Relaxed surfaces of TeSeSCa3 (Imm2)

Miller indices refer to the conventional cell with roughly a = 4.2 Å, b = 6.0 Å, c = 12.6 Å. A slab's termination, or an adsorbate's site, needn't be the most stable one. Unless it was free, the lattice is the bulk crystal's, which may come from another functional.

A (010) slab (15 Ca, 5 S, 5 Se and 5 Te atoms), relaxed in r2SCAN:
30
Lattice="4.224 0 0 0 12.7651 0 0 0 27.1313" pbc="T T F"
Te 0 0.004 7.283
Se 0 8.421 7.531
S 0 4.273 7.641
Ca 2.112 6.284 7.571
Ca 2.112 2.325 7.666
Ca 2.112 10.472 7.687
Ca 0 8.687 10.545
S 2.112 10.637 10.537
Ca 0 12.676 10.453
Se 2.112 2.068 10.567
Ca 0 4.113 10.565
Te 2.112 6.387 10.566
Ca 2.112 2.308 13.566
S 0 4.24 13.566
Ca 2.112 6.282 13.566
Se 0 8.47 13.566
Ca 2.112 10.492 13.566
Te 0 12.758 13.566
Se 2.112 2.068 16.564
Ca 0 4.113 16.566
Te 2.112 6.387 16.565
Ca 0 8.687 16.586
S 2.112 10.637 16.594
Ca 0 12.676 16.678
Ca 2.112 10.472 19.445
Ca 2.112 2.325 19.466
S 0 4.273 19.491
Ca 2.112 6.284 19.56
Se 0 8.421 19.6
Te 0 0.004 19.849

A (103) slab (15 Ca, 5 S, 5 Se and 5 Te atoms), relaxed in r2SCAN with the first 6 atoms held:
30
Lattice="6.0557 0 0 -3.0278 8.9934 0 0 0 27.2656" pbc="T T F"
Ca 0 5.919 13.505
Te 3.028 0.066 13.647
Ca 0 0.139 13.719
S 0 3.07 13.653
Se 3.028 6.096 13.681
Ca 3.028 3.178 13.76
Te 3.028 6.046 7.379
Ca 3.028 2.85 7.634
Se 0 3.032 7.661
S 3.028 0.027 7.757
Ca 0 0.147 7.815
Ca 0 6.082 7.851
Ca 0 8.906 10.528
Se 0 0.068 10.698
Ca 0 3.097 10.696
Te 3.028 3.068 10.677
S 0 6.04 10.658
Ca 3.028 6.159 10.687
S 0 0.115 16.649
Ca 0 2.939 16.579
Te 0 6.056 16.617
Se 3.028 3.114 16.665
Ca 3.028 6.181 16.704
Ca 3.028 0.184 16.772
S 3.028 6.142 19.547
Ca 3.028 8.947 19.456
Ca 3.028 3.245 19.551
Se 3.028 0.12 19.676
Ca 0 6.208 19.657
Te 0 3.086 19.954
